Relaxed structures from a DFT study of O on P's site next to P on In's site in InP (F-43m)

They can include metastable forms and reference structures, such as a clean host or a free molecule. Learned potentials proposed many of the starting structures, and made any amorphous part.

A periodic cell (In127OP128, charge +1), relaxed in r2SCAN:
256
Lattice="-11.8135 11.8135 11.8135 11.8135 -11.8135 11.8135 11.8135 11.8135 -11.8135" pbc="T T T"
In 8.916 12.078 -8.918
P 13.266 7.458 -7.453
P 10.331 10.454 -7.485
P 7.395 7.4 -7.396
P 7.355 13.342 -7.356
In 8.872 8.923 -5.972
In 5.91 5.919 -5.911
In 11.813 5.949 -5.945
In 5.902 11.813 -5.903
P 13.287 4.457 -4.456
P 10.327 7.424 -4.471
P 7.371 4.433 -4.428
P 4.421 7.369 -4.422
P 7.389 10.338 -4.44
P 4.425 13.288 -4.427
In 11.816 2.972 -2.969
In 8.856 5.928 -2.978
In 14.772 5.905 -2.961
In 5.908 8.853 -2.96
In 11.808 8.861 -2.958
In 2.95 11.806 -2.951
In 8.862 11.811 -2.952
In 2.976 17.679 -2.977
In 17.784 2.941 -2.892
In 5.894 2.951 -2.944
In 2.94 5.889 -2.942
In 5.903 14.755 -2.941
P 7.39 1.484 -1.479
P 13.286 1.484 -1.486
P 4.355 4.361 -1.454
P 10.332 4.446 -1.496
P 16.253 4.424 -1.476
P 1.47 7.378 -1.471
P 7.355 7.358 -1.475
P 13.291 7.382 -1.486
P 4.431 10.328 -1.479
P 10.329 10.328 -1.474
P 1.474 13.286 -1.475
P 7.386 13.282 -1.471
P 4.433 16.231 -1.465
P 1.498 19.143 -1.499
P 19.297 1.482 -1.36
In 11.817 0.003 0.002
In 17.719 0.004 0.003
In 2.869 2.864 0.031
In 8.868 2.964 -0.005
In 14.764 2.951 -0.003
In -0.005 5.907 0.003
In 5.864 5.869 -0.001
In 11.811 5.909 -0.009
In 8.841 8.845 -0.004
In 2.951 8.856 0.004
In -0.003 11.81 0.002
In 5.904 11.806 0.002
In 2.951 14.756 0.007
In 0.006 17.696 -0.007
P 7.39 -1.478 1.484
P 13.286 -1.485 1.483
P 19.297 -1.359 1.481
P 4.436 1.464 1.463
P 10.335 1.479 1.478
P 16.243 1.482 1.481
P 1.359 4.329 1.481
P 7.378 4.429 1.474
P 13.284 4.427 1.468
P 4.389 7.343 1.485
P -1.482 7.383 1.481
P 10.33 7.38 1.471
P 1.485 10.341 1.483
P 7.366 10.318 1.48
P -1.479 13.291 1.478
P 4.433 13.285 1.483
P 1.477 16.236 1.484
P -1.464 19.19 1.463
O -1.895 1.895 1.895
In 17.784 -2.891 2.94
In 2.869 0.031 2.863
In -0.265 2.897 2.896
In 2.89 5.842 2.94
In 14.753 5.909 2.941
In 11.805 8.862 2.942
In 8.849 11.809 2.944
In -0.032 20.758 2.863
In 11.816 -2.968 2.972
In 5.894 -2.943 2.951
In 8.868 -0.004 2.963
In 14.764 -0.002 2.95
In 5.908 2.951 2.95
In 11.811 2.956 2.956
In 17.679 2.981 2.98
In -2.982 5.947 2.98
In 8.854 5.911 2.955
In 5.884 8.836 2.956
In 0.002 8.862 2.95
In -2.957 11.815 2.956
In 2.967 11.81 2.972
In 0.003 14.758 2.963
In 5.902 14.77 2.958
In -2.952 17.719 2.951
In 2.943 17.732 2.951
P 1.359 1.482 4.329
P 7.371 -4.427 4.432
P 4.355 -1.453 4.361
P 10.332 -1.496 4.446
P 16.253 -1.475 4.424
P 7.378 1.475 4.429
P 13.284 1.468 4.427
P 4.413 4.418 4.417
P 10.33 4.434 4.433
P 16.211 4.448 4.447
P -4.449 7.416 4.447
P 1.475 7.374 4.424
P 7.38 7.386 4.442
P 13.277 7.38 4.417
P -1.469 10.343 4.427
P 10.329 10.335 4.422
P -4.434 13.296 4.433
P 1.495 13.294 4.446
P 7.384 13.288 4.434
P -1.475 16.248 4.429
P 4.426 16.256 4.432
P 13.287 -4.456 4.457
P -1.529 4.458 4.457
P 4.455 10.339 4.457
In 2.89 2.941 5.841
In 5.91 -5.91 5.918
In 11.813 -5.944 5.949
In 8.856 -2.978 5.928
In 14.773 -2.961 5.905
In 2.94 -2.941 5.889
In -0.005 0.004 5.907
In 5.864 0 5.869
In 11.811 -0.008 5.908
In 14.753 2.941 5.909
In -2.982 2.981 5.946
In 8.854 2.956 5.91
In -5.909 5.908 5.907
In -0.001 5.911 5.91
In 5.894 5.903 5.902
In 11.81 5.91 5.91
In -2.942 8.873 5.909
In 2.96 8.854 5.905
In 8.862 8.87 5.918
In -5.911 11.816 5.91
In 0.007 11.816 5.908
In 5.944 11.814 5.949
In -2.957 14.772 5.91
In 2.977 14.77 5.928
P 4.389 1.486 7.342
P 7.395 -7.396 7.399
P 10.327 -4.471 7.424
P 4.421 -4.421 7.368
P 1.47 -1.47 7.378
P 7.355 -1.475 7.357
P 13.291 -1.485 7.382
P -1.482 1.482 7.383
P 10.33 1.471 7.379
P -4.449 4.448 7.415
P 1.475 4.424 7.373
P 7.38 4.442 7.386
P 13.277 4.417 7.379
P -7.381 7.381 7.38
P -1.476 7.387 7.387
P 4.444 7.392 7.392
P 10.342 7.4 7.399
P -4.418 10.349 7.379
P 1.485 10.335 7.382
P -7.401 13.284 7.399
P -1.472 13.297 7.379
P 4.47 13.299 7.424
P 13.266 -7.452 7.457
P 7.451 10.36 7.457
In 8.841 -0.004 8.845
In 5.884 2.957 8.835
In -5.866 8.837 8.836
In 11.898 8.834 8.834
In -8.835 11.729 8.834
In 8.872 -5.971 8.922
In 5.908 -2.96 8.852
In 11.808 -2.958 8.861
In 2.951 0.004 8.855
In 11.805 2.942 8.861
In 0.002 2.951 8.861
In -2.942 5.909 8.873
In 2.96 5.905 8.853
In 8.862 5.919 8.87
In 0.007 8.863 8.862
In 5.924 8.873 8.872
In -2.943 11.821 8.861
In 2.957 11.818 8.861
In 8.949 11.845 8.944
P 7.389 -4.44 10.337
P 4.43 -1.478 10.327
P 10.329 -1.473 10.327
P 1.485 1.484 10.34
P 7.366 1.48 10.317
P -1.469 4.427 10.342
P 10.329 4.423 10.335
P 4.455 4.457 10.338
P -4.418 7.38 10.348
P 1.485 7.382 10.335
P -7.33 10.315 10.315
P -1.473 10.339 10.338
P 4.435 10.343 10.343
P 7.452 7.458 10.36
P 10.615 10.427 10.427
P -10.428 13.011 10.426
P 10.331 -7.484 10.454
In -8.835 8.834 11.728
In 5.902 -5.903 11.813
In 2.95 -2.951 11.806
In 8.862 -2.952 11.81
In -0.003 0.003 11.809
In 5.904 0.002 11.805
In 8.849 2.945 11.809
In -2.957 2.956 11.815
In 2.967 2.972 11.809
In -5.911 5.91 11.815
In 0.007 5.909 11.815
In 5.944 5.949 11.813
In -2.943 8.862 11.82
In 2.957 8.861 11.817
In 8.949 8.944 11.844
P -11.767 11.767 11.766
In -5.883 11.807 11.807
In 8.917 -8.917 12.077
P -10.428 10.427 13.011
P 7.355 -7.356 13.341
P 4.425 -4.426 13.288
P 1.474 -1.474 13.285
P 7.386 -1.471 13.281
P -1.479 1.479 13.29
P 4.433 1.483 13.284
P -4.434 4.434 13.295
P 1.495 4.446 13.293
P 7.384 4.435 13.287
P -7.401 7.4 13.284
P -1.472 7.38 13.296
P 4.47 7.424 13.299
In 5.903 -2.94 14.754
In 2.951 0.007 14.755
In 0.003 2.964 14.758
In 5.902 2.959 14.769
In -2.957 5.911 14.771
In 2.977 5.928 14.769
P 4.433 -1.464 16.23
P 1.477 1.484 16.236
P -1.475 4.429 16.247
P 4.426 4.433 16.255
In 2.976 -2.976 17.679
In 0.006 -0.006 17.695
In -2.952 2.951 17.718
In 2.943 2.951 17.732
P 1.498 -1.498 19.142
P -1.464 1.464 19.189
In -0.032 2.864 20.757
